Relaxed structures from a DFT study of WSi2 (I4/mmm)

They can include metastable forms and reference structures, such as a clean host or a free molecule. Learned potentials proposed many of the starting structures, and made any amorphous part.

A crystal (2 Si and 1 W atoms), relaxed in rev-vdW-DF2:
3
Lattice="-3.2263 0 0 0 3.2263 0 1.6132 -1.6132 -3.9289" pbc="T T T"
Si 0 0 -2.632
Si -1.613 1.613 -1.297
W 0 0 0

A crystal (2 Si and 1 W atoms), relaxed in r2SCAN+rVV10:
3
Lattice="-3.2058 0 0 0 3.2058 0 1.6029 -1.6029 -3.8975" pbc="T T T"
Si 0 0 -2.61
Si -1.603 1.603 -1.288
W 0 0 0

A crystal (2 Si and 1 W atoms), relaxed in optB88-vdW:
3
Lattice="-3.2426 0 0 0 3.2426 0 1.6213 -1.6213 -3.9391" pbc="T T T"
Si 0 0 -2.641
Si -1.621 1.621 -1.298
W 0 0 0

A crystal (2 Si and 1 W atoms), relaxed in RPBE:
3
Lattice="-3.2434 0 0 0 3.2434 0 1.6217 -1.6217 -3.9488" pbc="T T T"
Si 0 0 -2.642
Si -1.622 1.622 -1.306
W 0 0 0
